Relaxed structures: amorphous SiO2/HfO2 with an oxide layer of 50% B and 50% Ba

Each slab has the added oxide between SiO2 below and HfO2 above. Learned potentials melted, quenched and relaxed it. DFT then relaxed only its middle, for up to 12 steps.

A slab (B4Ba4Hf24O106Si24), relaxed in r2SCAN:
162
Lattice="10.5 0 0 0 10.5 0 0 0 29" pbc="T T F"
O 7.79 6.24 5.162
O 4.939 6.402 5.213
O 10.41 6.859 5.152
O 6.233 4.165 5.387
O 9.533 4.225 5.492
O 2.525 7.428 5.537
O 0.733 9.463 5.523
O 2.498 0.951 5.702
Si 6.339 5.727 5.717
Si 9.263 5.832 5.744
O 10.414 1.648 5.808
O 7.831 2.153 5.784
O 5.089 1.95 5.946
Si 0.988 7.881 5.872
Si 1.001 0.464 6.15
Si 9.294 2.764 6.218
Si 6.422 2.822 6.254
Si 3.802 6.824 6.329
Si 3.625 1.691 6.613
O 2.949 3.075 7.1
O 6.349 5.993 7.323
O 4.55 7.909 7.294
O 3.467 5.588 7.362
O 9.305 6.053 7.368
O 0.857 7.606 7.474
O 1.061 4.887 7.711
O 0.977 0.293 7.755
O 3.947 0.714 7.847
O 9.174 3.035 7.841
O 6.599 3.22 7.841
O 7.126 8.416 7.798
Si 2.572 4.368 7.974
Si 5.906 7.375 8.029
Si 0.24 6.236 8.104
O 9.079 9.995 8.487
O 6.504 0.295 8.592
Si 7.905 3.385 8.818
Si 7.565 9.588 8.817
Si 0.071 10.39 9.037
Si 4.938 0.536 9.121
O 2.941 4.111 9.478
O 8.114 4.793 9.619
O 5.733 7.061 9.606
O 0.307 6.369 9.684
O 0.793 9.172 9.847
O 4.493 9.631 9.83
O 7.737 2.283 9.995
O 10.443 1.052 10.193
O 4.722 1.685 10.24
O 7.471 8.916 10.329
Si 6.521 7.693 10.869
Si 2.89 4.022 11.062
Si 8.264 5.135 11.209
Si 0.6 6.061 11.239
Si 1.149 8.895 11.402
Si 4.231 9.393 11.408
O 1.996 2.717 11.483
O 2.014 5.327 11.537
Si 7.589 2.273 11.603
O 7.402 6.49 11.561
O 4.343 3.691 11.654
O 9.799 5.243 11.704
O 2.742 8.801 11.651
Si 10.175 0.913 11.802
O 5.39 8.306 11.893
Si 4.634 1.954 11.958
O 7.744 3.845 12.038
O 0.592 7.494 11.974
O 8.6 1.1 12.096
O 4.311 0.253 12.25
O 6.235 1.88 12.335
O 0.367 10.02 12.281
B 1.439 2.671 12.735
O 0.262 2.012 12.837
O 4.05 2.215 13.551
O 1.946 3.248 13.842
B 3.338 3.245 14.213
Ba 6.254 4.534 14.387
O 8.804 4.223 14.762
Ba 5.341 0.237 14.962
O 3.792 4.072 15.098
Ba 1.337 8.679 15.735
O 6.281 2.443 15.798
B 8.852 5.126 15.77
Ba 0.082 2.705 15.871
O 3.396 10.232 16.226
O 10.481 0.083 16.302
O 10.098 5.463 16.312
O 7.605 5.612 16.253
B 5.808 2.574 17.022
O 5.448 1.419 17.765
O 5.631 3.736 17.787
O 1.716 1.393 18.016
O 5.159 6.378 18.033
O 1.784 6.691 17.955
O 8.643 1.387 18.077
O 1.745 4.13 18.09
O 1.669 9.352 18.135
O 5.379 9.399 18.133
Hf 3.357 0.096 18.188
O 8.811 4.089 18.158
O 8.649 9.363 18.177
Hf 10.405 0.175 18.28
Hf 7.123 5.476 18.284
O 8.803 6.627 18.253
Hf 3.375 5.512 18.45
Hf 10.491 5.464 18.373
Hf 7.056 0.104 18.579
O 3.602 1.66 19.646
Hf 1.75 2.738 19.574
Hf 8.763 2.774 19.64
Hf 5.227 7.99 19.6
Hf 5.295 2.763 19.687
Hf 8.777 8.015 19.683
Hf 1.716 8.051 19.667
O 10.495 1.669 19.79
O 6.943 6.93 19.784
O 0.077 6.884 19.899
O 3.451 6.877 19.896
O 6.942 1.603 19.951
O 3.623 4.196 19.99
O 6.953 4.198 20.035
O 3.492 9.412 20.001
O 0.025 4.172 20.077
O 10.484 9.416 20.075
O 6.999 9.404 20.166
O 1.758 3.034 21.751
O 5.256 3.033 21.751
O 8.756 3.033 21.752
O 1.754 8.284 21.752
O 5.257 8.284 21.754
O 8.756 8.284 21.754
O 1.758 0.309 21.947
O 5.259 0.308 21.946
O 1.76 5.559 21.944
O 5.256 5.558 21.947
O 8.756 0.307 21.951
O 8.757 5.557 21.95
Hf 0.008 4.445 22.235
Hf 3.507 4.444 22.236
Hf 7.006 4.445 22.236
Hf 0.007 9.694 22.238
Hf 3.507 9.696 22.236
Hf 7.007 9.694 22.24
Hf 1.758 1.781 23.334
Hf 5.258 1.779 23.334
Hf 8.757 1.78 23.336
Hf 1.759 7.029 23.334
Hf 5.257 7.029 23.336
Hf 8.758 7.029 23.337
O 0.008 3.071 23.705
O 3.507 3.073 23.707
O 7.003 3.071 23.706
O 0.007 8.319 23.709
O 3.503 8.323 23.706
O 7.007 8.322 23.712
O 0.008 0.632 23.761
O 3.508 0.632 23.761
O 7.006 0.632 23.765
O 0.01 5.88 23.76
O 3.508 5.882 23.763
O 7.006 5.883 23.76

A slab (B4Ba4Hf24O106Si24), relaxed in r2SCAN:
162
Lattice="10.5 0 0 0 10.5 0 0 0 29" pbc="T T F"
O 8.519 3.264 5.345
O 7.074 5.351 5.274
O 4.987 6.878 5.434
O 9.658 9.838 5.465
O 0.181 1.954 5.613
O 0.359 4.674 5.625
O 10.15 7.222 5.636
O 5.812 2.971 5.712
O 3.707 4.437 5.748
O 2.232 6.563 5.703
O 7.643 7.976 5.714
Si 7.146 3.866 5.942
Si 6.57 6.749 5.924
Si 9.993 3.36 6.036
Si 3.713 6.039 6.096
Si 9.18 8.419 6.141
Si 0.732 6.16 6.205
Si 0.029 0.477 6.265
O 3.584 1.677 6.357
Si 4.358 3.107 6.445
O 1.559 10.446 6.473
Si 2.772 0.63 7.315
O 6.54 6.491 7.512
O 9.819 3.483 7.647
O 7.267 3.893 7.567
O 9.779 0.637 7.709
O 3.912 6.239 7.7
O 0.684 6.24 7.835
O 9.44 8.628 7.76
O 3.672 9.899 7.917
O 4.418 3.445 8.016
O 2.139 1.494 8.543
Si 8.556 4.02 8.522
Si 5.299 6.483 8.524
O 8.817 5.601 8.845
Si 9.726 9.904 8.785
Si 10.303 6.164 9.19
O 5.207 7.991 9.169
Si 4.259 9.32 9.316
Si 4.431 3.848 9.553
O 5.34 5.255 9.655
O 0.563 10.222 9.708
O 8.473 10.053 9.83
Si 1.414 1.127 9.926
O 8.478 3.162 9.894
O 2.886 4.054 9.897
O 4.992 0.103 9.993
O 10.147 7.54 10.065
O 0.504 5.089 10.169
O 0.476 2.361 10.332
O 3.026 8.983 10.284
O 2.624 6.539 10.435
O 4.893 2.635 10.547
Si 2.018 5.079 10.756
O 2.636 1.073 10.992
Si 4.264 1.177 10.985
Si 9.564 2.694 11.034
Si 2.777 7.828 11.398
Si 8.498 10.358 11.442
O 9.18 1.288 11.727
Si 10.237 7.809 11.678
O 1.279 8.164 12.07
O 9.33 9.103 12.083
O 7.068 0.061 12.166
O 9.637 3.809 12.17
O 2.125 4.819 12.31
O 4.582 0.715 12.509
O 9.704 6.512 12.488
O 3.873 7.741 12.525
Ba 5.881 6.098 12.988
Si 6.021 0.651 13.266
Si 9.618 5.007 13.253
O 4.286 3.776 13.641
O 6.163 2.181 13.84
O 7.088 7.981 14.009
O 8.238 5.032 14.074
Ba 2.395 9.712 14.241
Hf 2.456 4.909 14.254
O 0.359 4.975 14.283
B 5.105 3.022 14.392
O 1.51 1.546 14.507
O 5.997 10.102 14.493
O 2.308 6.895 14.808
B 6.857 9.014 14.796
B 1.215 2.414 15.424
O 4.142 5.734 15.488
B 3.474 6.964 15.533
Ba 9.399 7.181 15.453
O 5.138 3.08 15.763
O 2.134 3.552 15.757
O 0.72 8.837 16.045
O 7.522 9.086 16.013
O 3.945 8.143 16.11
Ba 7.885 3.394 16.212
O 0.136 2.53 16.299
Hf 4.282 4.18 17.237
O 5.977 5.284 17.442
O 2.547 0.094 17.543
O 9.788 5.022 17.46
O 2.468 5.403 17.548
O 5.948 0.104 17.637
Hf 0.991 3.848 17.637
Hf 4.262 9.346 17.749
Hf 0.944 9.197 17.874
O 9.491 10.031 17.912
Hf 7.536 9.231 17.971
O 2.813 2.966 18.244
O 8.124 7.341 18.359
O 5.282 2.955 18.547
O 7.973 2.133 18.575
O 5.729 8.19 18.567
O 2.847 8.281 18.679
O 0.466 7.456 18.781
O 0.51 2.36 18.988
Hf 9.51 6.066 19.125
Hf 6.173 6.268 19.084
Hf 9.491 1.076 19.227
Hf 2.43 1.29 19.193
Hf 6.127 1.403 19.183
Hf 2.378 6.433 19.22
O 4.234 0.229 19.617
O 4.264 5.564 19.609
O 0.822 5.064 19.684
O 0.861 10.443 19.702
O 7.704 10.354 19.747
O 7.769 5.167 19.75
O 2.518 1.167 21.339
O 6.023 1.164 21.339
O 9.52 1.167 21.342
O 2.517 6.418 21.341
O 6.022 6.414 21.336
O 9.523 6.415 21.336
O 2.521 3.888 21.535
O 6.021 3.887 21.529
O 9.522 3.887 21.538
O 2.52 9.14 21.538
O 6.022 9.136 21.532
O 9.52 9.138 21.533
Hf 0.771 5.003 21.824
Hf 4.271 5.002 21.82
Hf 7.772 5.002 21.819
Hf 0.769 10.254 21.825
Hf 4.272 10.252 21.821
Hf 7.771 10.254 21.823
Hf 2.521 2.416 22.924
Hf 6.021 2.416 22.922
Hf 9.52 2.416 22.928
Hf 2.52 7.666 22.926
Hf 6.021 7.664 22.922
Hf 9.52 7.665 22.922
O 0.77 1.121 23.299
O 4.27 1.119 23.293
O 7.771 1.121 23.298
O 4.272 3.561 23.347
O 7.767 3.564 23.349
O 0.769 6.371 23.299
O 4.273 6.369 23.294
O 7.772 6.37 23.292
O 0.768 8.814 23.35
O 4.272 8.811 23.348
O 7.77 8.812 23.349
O 0.771 3.564 23.352

A slab (B4Ba4Hf24O106Si24), relaxed in r2SCAN:
162
Lattice="10.5 0 0 0 10.5 0 0 0 29" pbc="T T F"
O 1.726 0.815 5.243
O 8.563 4.352 5.296
O 4.494 1.259 5.442
O 8.873 7.211 5.376
O 9.904 9.843 5.364
O 7.326 1.817 5.567
O 9.898 2.016 5.601
O 2.766 3.223 5.624
O 5.592 3.574 5.848
Si 0.227 0.651 5.905
Si 2.967 1.622 5.935
O 6.58 5.995 5.905
Si 8.563 2.838 5.982
Si 8.208 5.837 5.952
Si 5.797 2.002 6.109
O 1.761 5.754 6.129
Si 9.53 8.482 6.191
Si 2.728 4.519 6.578
Si 5.654 4.928 6.713
O 0.451 7.987 6.745
O 4.114 5.325 6.839
Si 1.43 6.865 7.28
O 8.553 8.902 7.405
O 0.432 0.506 7.521
O 2.876 1.287 7.529
O 8.64 5.703 7.523
O 8.455 3.114 7.596
O 5.712 1.647 7.68
O 2.737 7.598 7.91
O 2.188 3.916 7.993
O 6.353 4.644 8.16
Si 7.969 4.474 8.37
Si 1.719 0.686 8.504
O 0.811 6.047 8.532
O 6.681 10.021 8.823
Si 8.082 9.222 8.902
O 2.445 9.802 8.992
Si 6.1 0.993 9.092
Si 1.354 4.624 9.156
O 4.871 7.921 9.19
Si 3.315 8.427 9.18
O 0.105 3.723 9.568
O 7.475 7.869 9.715
O 9.287 9.761 9.75
O 4.677 0.819 9.872
O 1.159 1.401 9.852
O 8.271 4.726 9.903
O 7.096 1.843 10.018
Si 6.008 7.539 10.339
O 2.338 4.786 10.431
Si 0.161 2.476 10.637
Ba 0.084 8.03 10.675
O 2.939 8.216 10.799
O 6.16 5.994 10.891
O 9.222 2.104 11.142
Si 7.477 5.077 11.269
Si 4.473 1.235 11.415
O 3.57 2.571 11.543
Si 7.547 2.051 11.632
O 5.44 8.394 11.634
Si 2.509 3.777 11.724
O 1.065 3.042 11.9
O 7.211 3.664 11.992
Si 3.912 8.801 12.027
O 5.872 1.518 12.141
O 8.477 6.028 12.12
O 3.772 10.433 12.155
O 2.925 4.803 12.883
O 8.01 1.145 13.017
B 9.368 6.543 13.036
O 9.733 7.828 13.014
O 3.307 8.166 13.369
O 10.045 5.7 13.9
B 3.68 4.889 14.039
O 9.27 3.069 14.067
Si 8.863 1.513 14.334
O 3.732 6.178 14.64
B 3.306 7.487 14.572
O 10.318 0.797 14.684
O 4.193 3.868 14.705
Ba 5.326 1.482 14.751
Si 9.839 4.381 14.802
O 5.762 9.322 14.832
O 0.846 3.957 15.309
B 6.777 8.817 15.341
Ba 10.477 8.561 15.354
O 7.923 1.244 15.642
O 2.791 8.076 15.69
Hf 0.941 2.061 15.87
O 8.757 4.732 15.919
O 7.815 8.276 15.86
O 2.776 1.232 15.998
Ba 3.047 4.878 16.959
O 9.955 2.261 17.196
O 1.292 6.72 17.559
O 9.311 9.83 17.617
O 1.395 9.98 17.622
Hf 8.284 1.168 17.722
Hf 8.133 4.94 17.736
O 6.748 6.452 17.735
O 9.257 6.679 17.741
O 6.805 10.061 17.707
O 1.81 2.751 17.752
O 7.194 3.014 17.752
Hf 2.599 8.223 17.773
Hf 2.842 0.963 18.013
Hf 8.022 8.245 18.083
O 4.044 7.034 18.293
O 3.871 9.704 18.483
O 4.663 1.572 18.605
O 4.611 4.5 18.938
O 9.634 4.52 18.99
Hf 0.387 2.933 19.2
Hf 0.232 6.419 19.215
Hf 5.882 3.042 19.288
Hf 5.516 6.278 19.287
Hf 0.115 9.928 19.279
Hf 5.631 10.174 19.257
O 9.595 1.23 19.412
O 9.446 8.262 19.612
O 1.69 1.139 19.733
O 6.936 1.218 19.748
O 1.495 4.745 19.739
O 1.579 8.227 19.674
O 6.588 8.275 19.658
O 7.02 4.775 19.759
O 0.45 2.977 21.377
O 5.7 2.977 21.383
O 0.448 6.479 21.379
O 5.697 6.48 21.384
O 0.447 9.977 21.378
O 5.696 9.978 21.384
O 2.979 2.978 21.577
O 8.227 2.979 21.581
O 2.977 6.478 21.578
O 8.225 6.481 21.581
O 2.975 9.978 21.578
O 8.225 9.979 21.581
Hf 1.865 1.228 21.861
Hf 7.114 1.229 21.869
Hf 1.866 4.726 21.862
Hf 7.115 4.729 21.867
Hf 1.863 8.228 21.862
Hf 7.112 8.229 21.871
Hf 4.45 2.977 22.968
Hf 9.702 2.978 22.965
Hf 4.448 6.477 22.968
Hf 9.701 6.479 22.965
Hf 4.447 9.977 22.968
Hf 9.701 9.978 22.965
O 0.496 1.229 23.333
O 5.745 1.228 23.341
O 0.497 4.726 23.333
O 5.745 4.727 23.338
O 0.496 8.229 23.336
O 5.744 8.228 23.343
O 3.303 1.229 23.391
O 8.556 1.229 23.394
O 3.304 4.728 23.392
O 8.557 4.731 23.393
O 3.303 8.228 23.39
O 8.556 8.23 23.394

A slab (B4Ba4Hf24O106Si24), relaxed in r2SCAN:
162
Lattice="10.5 0 0 0 10.5 0 0 0 29" pbc="T T F"
O 9.453 1.031 5.231
O 2.692 1.472 5.243
O 0.976 9.902 5.223
O 9.105 8.671 5.43
O 3.424 9.337 5.416
O 3.265 4.152 5.466
O 4.354 6.725 5.489
O 8.498 3.562 5.612
Si 9.963 10.041 5.742
Si 2.359 10.477 5.838
O 0.69 3.065 5.861
O 5.934 4.643 5.901
Si 9.647 2.476 6.026
Si 2.338 2.895 5.993
O 8.193 6.123 5.956
Si 4.397 5.188 6.104
Si 4.208 8.184 6.236
Si 7.524 4.675 6.341
O 5.645 8.907 6.515
Si 8.807 7.499 6.563
O 10.143 7.243 7.426
O 9.979 10.101 7.365
O 2.252 0.192 7.47
O 2.799 2.696 7.55
O 9.347 2.107 7.589
O 3.351 7.867 7.589
O 7.481 0.161 7.716
O 3.961 5.355 7.672
O 7.769 8.031 7.67
Si 6.704 9.219 7.7
O 7.533 4.379 7.927
Si 9.003 0.622 8.146
Si 2.952 1.328 8.415
Si 3.072 6.487 8.425
O 1.5 6.109 8.558
O 4.458 0.77 8.678
Si 0.23 7.018 8.906
O 6.004 9.191 9.155
Si 7.103 4.001 9.47
O 5.83 2.999 9.57
O 9.28 0.736 9.725
O 2.221 1.593 9.843
O 0.865 8.255 9.785
Si 4.997 10.261 9.819
O 9.678 6.307 9.918
O 3.733 6.615 9.867
O 8.327 3.132 10.134
O 6.698 5.334 10.336
O 3.839 9.308 10.432
Si 8.779 1.769 10.903
Si 3.944 7.777 10.935
O 5.535 0.727 10.967
Si 5.508 2.372 11.069
Si 2.454 2.34 11.267
O 3.967 2.81 11.438
Si 1.169 8.34 11.382
O 1.529 3.669 11.485
Si 9.456 6.393 11.534
O 5.401 7.482 11.571
Si 6.493 6.183 11.723
O 1.098 9.858 11.827
O 8.074 0.748 11.92
O 7.977 6.867 11.916
O 2.605 7.707 11.889
O 9.919 2.308 11.998
O 6.442 2.897 12.195
O 9.82 4.976 12.205
O 0.018 7.48 12.162
Si 0.215 3.667 12.441
O 2.093 1.356 12.512
B 1.179 0.367 12.746
O 5.971 5.604 13.101
Hf 8.849 0.801 13.734
O 0.367 0.356 13.834
O 0.54 3.579 14.016
O 8.252 9.506 14.191
Ba 5.316 3.46 14.312
Ba 5.182 7.725 14.395
O 8.053 2.397 14.59
Ba 0.346 8.228 15.116
B 0.915 2.93 15.18
O 2.262 2.68 15.365
O 2.807 7.766 15.409
O 6.042 10.45 15.435
O 0.008 2.587 16.115
O 8.196 7.519 16.057
Hf 7.708 9.527 16.144
O 9.109 0.393 16.285
O 4.095 1.634 16.26
Hf 8.437 3.336 16.276
O 8.946 5.279 16.265
B 2.775 1.973 16.436
O 4.851 5.928 16.424
Si 5.22 0.528 16.729
O 6.543 3.736 16.658
B 8.113 6.307 16.706
Hf 3.341 7.04 17.136
O 4.485 9.723 17.301
O 0.675 9.61 17.446
O 2.045 1.662 17.557
O 6.294 1.284 17.686
O 1.895 5.847 17.675
Hf 10.391 0.944 17.755
O 7.356 6.068 17.833
O 6.844 9.085 17.899
Hf 5.698 4.863 18.135
O 8.929 2.667 18.152
O 3.046 8.402 18.738
O 3.861 3.597 18.905
O 4.332 6.149 18.945
O 8.951 0.318 19.091
O 9.668 8.045 19.1
Hf 4.925 9.247 19.229
Hf 7.399 1.81 19.278
Ba 9.488 5.349 19.347
Hf 1.135 8.862 19.254
Hf 2.814 1.963 19.515
Hf 2.604 5.289 19.488
Hf 7.996 8.96 19.534
O 4.028 0.474 19.676
O 6.643 3.675 19.692
O 1.168 0.371 19.812
O 1.374 3.675 19.944
O 6.546 0.073 20.034
O 1.296 6.934 20.04
O 6.367 7.748 20
O 2.576 1.99 21.604
O 7.826 1.989 21.605
O 2.575 5.484 21.602
O 7.825 5.486 21.607
O 2.574 8.989 21.599
O 7.823 8.987 21.604
O 0.048 1.992 21.8
O 5.297 1.985 21.793
O 0.046 5.488 21.798
O 5.297 5.482 21.798
O 0.046 8.989 21.8
O 5.296 8.983 21.796
Hf 1.162 0.24 22.086
Hf 6.413 0.235 22.086
Hf 1.165 3.74 22.088
Hf 6.415 3.734 22.087
Hf 1.16 7.238 22.083
Hf 6.411 7.234 22.087
Hf 3.829 1.984 23.187
Hf 9.078 1.989 23.191
Hf 3.826 5.481 23.188
Hf 9.078 5.486 23.191
Hf 3.824 8.983 23.185
Hf 9.075 8.987 23.19
O 2.532 0.235 23.559
O 4.973 0.234 23.609
O 7.781 0.237 23.562
O 10.223 0.239 23.611
O 2.534 3.738 23.563
O 4.976 3.73 23.612
O 7.783 3.737 23.563
O 10.226 3.74 23.616
O 2.53 7.239 23.555
O 4.971 7.232 23.611
O 7.78 7.24 23.562
O 10.222 7.236 23.612

A slab (B4Ba4Hf24O106Si24), relaxed in r2SCAN:
162
Lattice="10.5 0 0 0 10.5 0 0 0 29" pbc="T T F"
O 9.097 1.572 5.108
O 8.231 4.339 5.197
O 7.171 6.848 5.198
O 8.261 9.441 5.254
O 0.413 10.182 5.497
Si 9.341 0.075 5.759
O 3.192 10.084 5.849
Si 8.939 3.014 5.9
O 5.529 4.785 5.868
Si 7.1 5.345 5.878
Si 7.196 8.347 5.886
O 5.653 8.899 5.904
O 5.599 0.946 6.082
O 2.897 3.779 6.321
O 10.487 3.394 6.411
Si 4.717 10.113 6.469
Si 1.708 10.411 6.481
O 1.726 1.472 6.92
O 7.702 2.66 6.923
Si 4.393 4.19 6.927
Si 1.526 3.075 6.985
Si 6.295 1.896 7.22
O 9.164 0.213 7.377
O 7.541 5.536 7.438
O 7.702 8.119 7.415
O 5.116 2.912 7.623
O 1.435 9.415 7.737
O 4.487 10.1 8.078
O 4.138 5.215 8.16
O 6.744 0.899 8.412
Si 7.386 6.855 8.382
O 1.603 3.578 8.518
Si 8.28 0.438 8.697
Si 3 9.546 8.788
O 5.848 6.997 8.881
Si 2.819 4.6 9.095
O 3.512 8.14 9.433
O 9.142 1.55 9.535
O 8.495 6.725 9.526
O 8.178 3.781 9.638
O 8.125 9.661 9.68
O 1.953 5.687 9.926
O 2.645 0.035 10.022
O 3.707 3.696 10.04
Si 4.944 7.64 10.079
B 8.722 2.618 10.202
O 5.819 8.823 10.741
Si 8.807 6.768 11.093
Si 7.332 9.399 11.102
Si 7.633 4.065 11.171
O 4.615 6.506 11.224
O 4.332 1.697 11.281
Si 4.541 3.277 11.318
O 6.091 3.71 11.34
O 10.391 6.641 11.333
Si 2.983 0.807 11.413
Si 1.194 5.698 11.368
O 8.566 2.76 11.611
O 1.725 1.81 11.705
O 0.7 4.197 11.794
O 8.014 5.497 11.798
O 8.135 8.063 11.757
O 7.382 0.057 12.128
O 3.903 4.207 12.495
Si 3.858 5.874 12.542
O 2.26 6.261 12.454
Si 1.024 2.881 12.661
O 3.24 10.392 12.708
O 10.399 2.188 13.681
Si 4.44 0.103 13.868
O 5.158 1.53 13.865
O 4.468 6.25 13.947
O 5.208 9.211 13.985
Ba 7.739 1.526 14.07
O 1.794 3.271 14.091
Ba 6.972 7.226 14.243
O 9.614 7.313 14.706
B 0.736 2.575 14.779
O 8.279 4.359 15.067
O 3.5 0.298 15.322
Ba 4.024 3.474 15.415
B 10.422 6.652 15.377
Ba 3.367 7.937 15.549
O 0.847 6.073 16.038
O 0.652 2.314 16.051
O 6.452 2.781 16.212
Si 7.23 4.234 16.197
O 6.187 5.51 16.225
B 4.349 0.299 16.426
O 5.162 9.713 16.581
O 4.363 1.302 17.39
O 9.945 0.496 17.939
O 2.156 4.128 17.927
O 7.517 4.2 17.885
O 4.778 7.481 17.923
O 1.95 0.5 18.023
O 10.147 4.125 17.996
O 7.323 7.583 17.996
O 10.085 7.643 17.998
O 2.087 7.74 17.953
O 7.05 0.537 18.111
Hf 0.698 2.315 18.128
O 4.893 4.11 18.065
Hf 0.763 5.838 18.231
Hf 6.024 2.366 18.253
Hf 5.972 5.874 18.328
Hf 6.08 9.172 18.296
Hf 0.669 9.364 18.458
Hf 8.597 0.594 19.496
Hf 3.294 0.689 19.503
Hf 3.413 4.093 19.499
Hf 8.768 4.102 19.535
Hf 3.382 7.608 19.492
Hf 8.686 7.575 19.529
O 4.482 9.496 19.479
O 4.55 2.268 19.729
O 9.784 2.305 19.669
O 4.505 5.869 19.798
O 9.826 5.861 19.755
O 1.976 2.369 19.894
O 7.279 2.441 19.907
O 7.276 5.823 19.948
O 1.998 5.898 19.899
O 9.762 9.36 19.878
O 1.99 9.341 20.015
O 7.266 9.302 19.997
O 3.145 0.607 21.628
O 8.397 0.615 21.635
O 3.147 4.111 21.629
O 8.397 4.105 21.635
O 3.146 7.609 21.633
O 8.396 7.609 21.634
O 0.618 0.609 21.824
O 5.869 0.61 21.824
O 0.619 4.11 21.826
O 5.869 4.108 21.828
O 0.618 7.61 21.827
O 5.87 7.609 21.828
Hf 1.733 2.36 22.11
Hf 6.987 2.359 22.12
Hf 1.734 5.86 22.116
Hf 6.983 5.858 22.118
Hf 1.734 9.36 22.114
Hf 6.984 9.361 22.115
Hf 4.397 0.608 23.213
Hf 9.649 0.609 23.218
Hf 4.397 4.107 23.216
Hf 9.649 4.108 23.219
Hf 4.398 7.608 23.217
Hf 9.648 7.609 23.218
O 0.297 2.358 23.639
O 3.103 2.36 23.583
O 5.544 2.357 23.642
O 8.354 2.362 23.598
O 0.296 5.859 23.642
O 3.103 5.859 23.591
O 5.545 5.857 23.642
O 8.354 5.86 23.59
O 0.296 9.359 23.642
O 3.103 9.363 23.588
O 5.544 9.358 23.639
O 8.354 9.363 23.588

A slab (B4Ba4Hf24O106Si24), relaxed in r2SCAN:
162
Lattice="10.5 0 0 0 10.5 0 0 0 29" pbc="T T F"
O 8.393 4.509 5.028
O 8.244 7.063 5.018
O 7.973 9.884 5.103
O 0.347 5.81 5.239
O 7.394 2.097 5.37
O 5.726 4.216 5.503
O 3.001 4.612 5.532
Si 9.213 5.822 5.554
O 9.852 1.128 5.706
Si 7.237 3.66 5.807
Si 8.248 0.815 5.879
O 0.649 3.451 5.95
Si 8.273 8.459 5.86
Si 1.443 4.853 6.043
O 4.195 2.248 6.139
Si 4.308 3.884 6.226
O 9.821 8.393 6.296
Si 0.405 1.994 6.587
O 1.873 1.411 6.837
O 1.326 9.439 7.106
Si 3.43 1.327 7.227
O 9.158 5.789 7.181
O 7.431 8.527 7.275
O 3.8 10.243 7.331
O 7.784 0.582 7.433
O 7.485 3.846 7.42
O 1.698 5.361 7.573
Si 0.031 8.687 7.699
O 4.382 4.26 7.83
O 3.086 7.684 7.894
O 10.147 2.132 7.982
Si 2.68 9.255 7.954
Si 8.338 4.94 8.278
Si 7.905 9.722 8.313
Si 1.965 6.646 8.512
O 0.535 7.417 8.569
O 9.495 9.501 8.643
O 3.798 1.893 8.699
O 7.317 5.929 8.986
Si 4.396 3.308 9.163
O 9.497 4.352 9.249
Si 9.724 2.738 9.424
O 2.51 9.592 9.561
O 7.007 9.568 9.625
O 5.887 3.049 9.655
O 8.28 2.287 10
O 2.39 6.234 9.987
O 3.57 3.981 10.393
O 5.098 6.071 10.356
O 0.338 2.376 10.512
Si 6.698 5.968 10.475
Si 7.045 3.023 10.763
Si 3.631 5.553 10.809
O 7.344 7.307 11.104
O 7.252 4.607 11.198
Si 6.901 8.937 11.162
Si 2.409 9.872 11.199
Ba 10.123 7.694 11.307
O 0.835 10.402 11.356
Si 0.415 1.419 11.84
O 8.328 9.497 11.79
O 3.287 0.467 11.92
O 2.339 8.394 11.94
O 5.615 9.153 11.988
O 6.689 2.221 12.059
O 3.399 5.958 12.33
O 9.451 1.25 12.492
O 1.318 2.164 12.92
Si 2.335 7.066 12.936
O 0.881 6.425 12.953
B 6.349 1.421 13.104
Si 8.677 10.454 13.077
O 7.242 0.495 13.591
O 5.181 1.498 13.708
Hf 3.201 1.735 13.652
O 9.441 9.596 14.167
O 3.295 3.513 14.444
O 2.946 7.488 14.391
Ba 0.207 4.135 14.639
Ba 5.249 9.26 14.62
O 3.013 0.454 15.108
O 8.518 2.719 15.187
O 7.227 7.905 15.329
B 3.028 6.501 15.391
B 8.091 1.651 15.672
O 1.909 5.789 15.794
O 4.209 6.06 15.854
Hf 8.855 8.709 15.975
O 7.69 0.552 16.183
O 10.053 7.154 16.238
Hf 3.324 4.124 16.38
B 3.017 0.475 16.5
O 1.705 2.967 16.505
O 1.769 0.508 17.098
O 4.149 0.366 17.211
O 5.054 3.511 17.19
Ba 6.404 6.212 17.329
O 9.845 10.07 17.291
Hf 0.768 6.365 17.617
O 10.494 4.457 17.736
O 2.324 7.788 17.763
O 7.703 8.768 17.838
Hf 0.879 2.175 18.177
O 2.675 5.008 18.203
Hf 1.107 9.488 18.286
Hf 8.196 0.385 18.372
O 6.333 1.403 18.431
O 9.281 2.114 18.407
Si 5.928 2.985 18.463
O 7.212 3.927 18.557
O 0.019 7.865 18.844
O 8.736 6.042 18.87
O 2.707 2.266 19.1
Hf 9.107 4.127 19.205
Hf 4.297 0.717 19.317
O 2.905 9.715 19.391
Hf 8.539 7.958 19.493
O 5.042 6.696 19.569
Hf 3.441 7.738 19.608
O 0.554 0.298 19.652
O 4.967 3.014 19.791
O 0.667 3.34 19.939
Hf 2.674 4.148 19.921
O 8.565 9.98 20.046
O 5.403 9.959 20.23
O 1.971 6.532 20.264
O 7.344 7.329 20.974
O 9.716 8.194 21.23
O 9.127 4.276 21.27
O 3.974 4.706 21.481
O 3.991 1.327 21.641
O 6.605 1.325 21.59
O 9.312 1.429 21.619
O 6.502 4.772 21.6
O 4.041 8.176 21.605
Hf 10.399 10.236 21.555
O 1.22 4.799 21.824
Hf 0.55 6.795 21.806
Hf 5.481 3.053 21.977
Hf 5.587 6.586 22.007
O 1.292 1.14 22.148
Hf 0.149 2.997 22.084
Hf 5.388 10.266 22.319
O 1.313 8.744 22.354
Hf 8.162 8.008 22.678
O 6.187 8.534 22.808
Hf 8.074 4.7 23.002
O 9.466 6.432 23.014
Hf 2.767 4.802 23.126
O 8.901 9.907 23.117
Hf 7.941 1.386 23.155
Hf 2.867 1.522 23.287
Hf 3.007 8.149 23.263
O 4.114 3.123 23.517
O 6.835 3.139 23.485
O 4.192 6.414 23.526
O 7.036 6.374 23.504
O 9.31 3.056 23.636
O 1.738 6.557 23.568
O 1.637 3.132 23.689
O 3.568 10.104 23.712
O 6.325 0.443 23.894
